Relaxed crystal structures

LaRh2Ge2 (I4/mmm), relaxed in PBEsol:
{"group": "I4/mmm", "cell": {"a": 4.151, "c": 10.563}, "sites": [["La", "2a", 0, 0, 0], ["Rh", "4d", 0, 0.5, 0.25], ["Ge", "4e", 0, 0, 0.3734]]}

LaRuGe3 (I4mm), relaxed in PBEsol:
{"group": "I4mm", "cell": {"a": 4.392, "c": 10.086}, "sites": [["La", "2a", 0, 0, 0], ["Ru", "2a", 0, 0, 0.6592], ["Ge", "2a", 0, 0, 0.425], ["Ge", "4b", 0, 0.5, 0.7605]]}

LaScGeH (I4/mmm), relaxed in PBEsol:
{"group": "I4/mmm", "cell": {"a": 4.258, "c": 16.834}, "sites": [["La", "4e", 0, 0, 0.32], ["Sc", "4c", 0, 0.5, 0], ["Ge", "4e", 0, 0, 0.1107], ["H", "4d", 0, 0.5, 0.25]]}

LaRu2GeAs (I4mm), relaxed in r2SCAN:
{"group": "I4mm", "cell": {"a": 4.259, "c": 10.326}, "sites": [["La", "2a", 0, 0, 0], ["Ru", "4b", 0, 0.5, 0.2471], ["Ge", "2a", 0, 0, 0.3626], ["As", "2a", 0, 0, 0.6337]]}

LaRu2AlGe (I4mm), relaxed in r2SCAN:
{"group": "I4mm", "cell": {"a": 4.418, "c": 9.676}, "sites": [["La", "2a", 0, 0, 0], ["Ru", "4b", 0, 0.5, 0.2512], ["Ge", "2a", 0, 0, 0.3583], ["Al", "2a", 0, 0, 0.6405]]}

LaRu2GaGe (I4mm), relaxed in PBEsol:
{"group": "I4mm", "cell": {"a": 4.354, "c": 9.673}, "sites": [["La", "2a", 0, 0, 0], ["Ru", "4b", 0, 0.5, 0.2539], ["Ge", "2a", 0, 0, 0.3634], ["Ga", "2a", 0, 0, 0.6347]]}

LaCoGeSi2 (I4mm), relaxed in r2SCAN:
{"group": "I4mm", "cell": {"a": 4.207, "c": 9.795}, "sites": [["La", "2a", 0, 0, 0], ["Co", "2a", 0, 0, 0.6662], ["Ge", "2a", 0, 0, 0.4259], ["Si", "4b", 0, 0.5, 0.7562]]}

LaFeRuGe2 (I-4m2), relaxed in r2SCAN:
{"group": "I-4m2", "cell": {"a": 4.104, "c": 10.956}, "sites": [["La", "2a", 0, 0, 0], ["Ru", "2c", 0, 0.5, 0.25], ["Fe", "2d", 0, 0.5, 0.75], ["Ge", "4e", 0, 0, 0.3741]]}

LaCoGe2Si (I4mm), relaxed in r2SCAN:
{"group": "I4mm", "cell": {"a": 4.306, "c": 9.693}, "sites": [["La", "2a", 0, 0, 0], ["Co", "2a", 0, 0, 0.656], ["Si", "2a", 0, 0, 0.4275], ["Ge", "4b", 0, 0.5, 0.7579]]}
